Relaxed structures: Cmcm BaPdS2(010) on Pnnm OsSb2(010)

2 cells of BaPdS2(010) on 4 of OsSb2(010), with [100] along [101]; the film is strained by +3.4% and −2.3% in the plane and −0.1% along its normal. The learned potential PET-MAD placed the film on the substrate, for up to three pairs of terminations. DFT then relaxed up to 6 Å on each side of the interface, with the rest of the substrate held and the rest of the film rigid, and the same atoms of each slab alone.

The interface (20 Ba, 28 Os, 20 Pd, 40 S and 56 Sb atoms), relaxed in r2SCAN+rVV10:
164
Lattice="3.2256 5.95 0 -9.6767 5.95 0 0 0 64" pbc="T T F"
Sb -4.842 4.148 7.549
Sb -1.617 4.148 7.549
Sb 1.609 4.148 7.549
Sb -4.842 10.098 7.549
Os -6.453 5.864 8.785
Os -3.227 5.864 8.785
Os -0.002 5.864 8.785
Os -6.453 11.814 8.785
Sb -1.615 1.901 9.504
Sb -8.066 7.851 9.504
Sb -4.84 7.851 9.504
Sb -1.615 7.851 9.504
Sb -6.453 4.85 11.08
Sb -3.227 4.85 11.08
Sb -0.002 4.85 11.08
Sb -6.453 10.8 11.08
Os -1.616 2.957 11.984
Os -8.067 8.907 11.984
Os -4.841 8.907 11.984
Os -1.616 8.907 11.984
Sb 0 1.079 12.937
Sb -6.451 7.029 12.937
Sb -3.226 7.029 12.937
Sb 0 7.029 12.937
Sb -4.838 4.054 14.393
Sb -1.613 4.054 14.393
Sb 1.613 4.054 14.393
Sb -4.838 10.004 14.393
Os 0 0 15.341
Os -6.451 5.95 15.341
Os -3.226 5.95 15.341
Os 0 5.95 15.341
Sb -1.613 1.896 16.289
Sb -8.064 7.846 16.289
Sb -4.838 7.846 16.289
Sb -1.613 7.846 16.289
Sb -6.451 4.871 17.744
Sb -3.226 4.871 17.744
Sb 0 4.871 17.744
Sb -6.451 10.821 17.744
Os -4.838 2.975 18.692
Os -1.613 2.975 18.692
Os 1.613 2.975 18.692
Os -4.838 8.925 18.692
Sb 0 1.079 19.64
Sb -6.451 7.029 19.64
Sb -3.226 7.029 19.64
Sb 0 7.029 19.64
Sb -4.838 4.054 21.096
Sb -1.613 4.054 21.096
Sb 1.613 4.054 21.096
Sb -4.838 10.004 21.096
Os 0 0 22.044
Os -6.451 5.95 22.044
Os -3.226 5.95 22.044
Os 0 5.95 22.044
Sb -1.613 1.896 22.992
Sb -8.064 7.846 22.992
Sb -4.838 7.846 22.992
Sb -1.613 7.846 22.992
Sb -6.451 4.871 24.447
Sb -3.226 4.871 24.447
Sb 0 4.871 24.447
Sb -6.451 10.821 24.447
Os -4.845 2.982 25.42
Os -1.619 2.988 25.401
Os 1.626 3 25.378
Os -4.83 8.928 25.442
Sb 0.011 1.12 26.303
Sb -6.451 7.042 26.328
Sb -0.005 7.046 26.325
Sb -3.222 7.03 26.356
Sb 1.64 4.151 27.729
Sb -1.618 4.033 27.845
Sb -4.843 10.09 27.83
Sb -4.843 4.04 27.877
Os 0.036 0.138 28.622
Os -6.466 6.009 28.638
Os -0.007 5.986 28.605
Os -3.21 5.982 28.674
Sb -8.006 7.987 29.607
Sb -1.631 1.764 29.856
Sb -4.836 7.655 29.921
Sb -1.601 7.672 29.888
Ba -3.353 4.055 32.119
Ba -8.308 6.319 32.373
S -4.97 6.925 32.519
S -3.425 9.665 32.687
S -0.278 3.909 32.788
S 1.506 6.432 32.855
Pd -2.978 7.561 33.645
Pd -5.434 8.913 33.724
Pd -0.591 6.01 33.788
Pd 1.776 4.345 33.855
S -2.691 5.47 34.746
S -0.971 8.202 34.703
S -7.415 8.113 34.775
S -5.856 10.92 34.897
Ba -1.025 2.263 35.355
Ba -5.827 5.173 35.405
Ba -1.815 6.68 37.49
Ba -6.653 9.655 37.49
S -0.18 3.587 38.09
S -5.019 6.562 38.09
S 1.388 6.792 38.092
S -3.45 9.767 38.092
Pd 0.204 1.47 39.092
Pd -2.214 2.958 39.108
Pd -4.634 4.445 39.092
Pd -7.053 5.933 39.108
S -2.599 5.075 40.111
S -7.437 8.05 40.111
S -1.032 8.28 40.11
S -5.871 11.255 40.11
Ba 0.603 5.191 40.71
Ba -4.235 8.166 40.71
Ba -3.427 3.705 42.816
Ba -8.266 6.68 42.816
S -0.224 3.817 43.417
S 1.433 6.562 43.416
S -5.063 6.792 43.417
S -3.406 9.538 43.416
Pd 1.817 4.445 44.418
Pd -0.601 5.933 44.433
Pd -3.021 7.42 44.418
Pd -5.44 8.908 44.433
S -2.645 5.305 45.436
S -0.986 8.05 45.436
S -7.483 8.28 45.436
S -5.825 11.025 45.436
Ba -1.01 2.216 46.036
Ba -5.848 5.191 46.036
Ba -1.815 6.68 48.141
Ba -6.653 9.655 48.141
S -0.18 3.587 48.742
S -5.019 6.562 48.742
S 1.388 6.792 48.743
S -3.45 9.767 48.743
Pd 0.204 1.47 49.744
Pd -4.634 4.445 49.744
Pd -2.214 2.958 49.759
Pd -7.053 5.933 49.759
S -2.599 5.075 50.762
S -7.437 8.05 50.762
S -1.032 8.28 50.761
S -5.871 11.255 50.761
Ba 0.603 5.191 51.361
Ba -4.235 8.166 51.361
Ba -3.426 3.702 53.466
Ba -8.264 6.677 53.466
S -0.225 3.814 54.062
S 1.429 6.579 54.064
S -5.064 6.789 54.062
S -3.409 9.554 54.064
Pd 1.817 4.452 55.108
Pd -0.611 5.938 55.117
Pd -3.021 7.428 55.108
Pd -5.449 8.913 55.117
S -2.656 5.312 56.136
S -0.983 8.053 56.145
S -7.495 8.287 56.136
S -5.822 11.027 56.145
Ba -1.014 2.224 56.508
Ba -5.852 5.199 56.508

The strained slab of Cmcm BaPdS2(010) alone (20 Ba, 20 Pd and 40 S atoms), relaxed in r2SCAN+rVV10:
80
Lattice="3.2256 5.95 0 -9.6767 5.95 0 0 0 38.4" pbc="T T F"
Ba -3.395 3.831 7.121
Ba -8.231 6.805 7.122
S -0.198 3.954 7.502
S 1.478 6.665 7.5
S -5.038 6.928 7.503
S -3.361 9.639 7.497
Pd 1.845 4.563 8.524
Pd -0.563 6.059 8.524
Pd -2.994 7.537 8.523
Pd -5.401 9.033 8.524
S -2.603 5.421 9.56
S -0.954 8.176 9.558
S -7.442 8.396 9.56
S -5.791 11.15 9.558
Ba -0.974 2.334 10.151
Ba -5.812 5.301 10.152
Ba -1.776 6.793 12.264
Ba -6.614 9.768 12.264
S -0.141 3.701 12.864
S -4.98 6.676 12.864
S 1.427 6.906 12.866
S -3.411 9.881 12.866
Pd 0.243 1.583 13.866
Pd -2.175 3.071 13.881
Pd -4.596 4.558 13.866
Pd -7.014 6.046 13.881
S -2.56 5.189 14.884
S -7.399 8.164 14.884
S -0.993 8.394 14.884
S -5.832 11.369 14.884
Ba 0.642 5.304 15.484
Ba -4.196 8.28 15.484
Ba -3.389 3.818 17.589
Ba -8.227 6.793 17.589
S -0.186 3.931 18.191
S 1.471 6.676 18.189
S -5.024 6.906 18.191
S -3.367 9.651 18.189
Pd 1.856 4.558 19.192
Pd -0.563 6.046 19.207
Pd -2.983 7.533 19.192
Pd -5.401 9.021 19.207
S -2.606 5.419 20.209
S -0.947 8.164 20.21
S -7.445 8.394 20.209
S -5.786 11.139 20.21
Ba -0.971 2.329 20.81
Ba -5.809 5.304 20.81
Ba -1.776 6.793 22.915
Ba -6.614 9.768 22.915
S -0.141 3.701 23.515
S -4.98 6.676 23.515
S 1.427 6.906 23.517
S -3.411 9.881 23.517
Pd 0.243 1.583 24.517
Pd -2.175 3.071 24.533
Pd -4.596 4.558 24.517
Pd -7.014 6.046 24.533
S -2.56 5.189 25.536
S -7.399 8.164 25.536
S -0.993 8.394 25.535
S -5.832 11.369 25.535
Ba 0.642 5.304 26.135
Ba -4.196 8.28 26.135
Ba -3.387 3.815 28.239
Ba -8.225 6.79 28.239
S -0.186 3.928 28.835
S 1.468 6.693 28.838
S -5.025 6.903 28.835
S -3.371 9.668 28.838
Pd 1.856 4.566 29.881
Pd -0.572 6.052 29.89
Pd -2.983 7.541 29.881
Pd -5.41 9.027 29.89
S -2.617 5.426 30.909
S -0.944 8.166 30.919
S -7.456 8.4 30.909
S -5.783 11.141 30.919
Ba -0.975 2.337 31.281
Ba -5.813 5.312 31.281
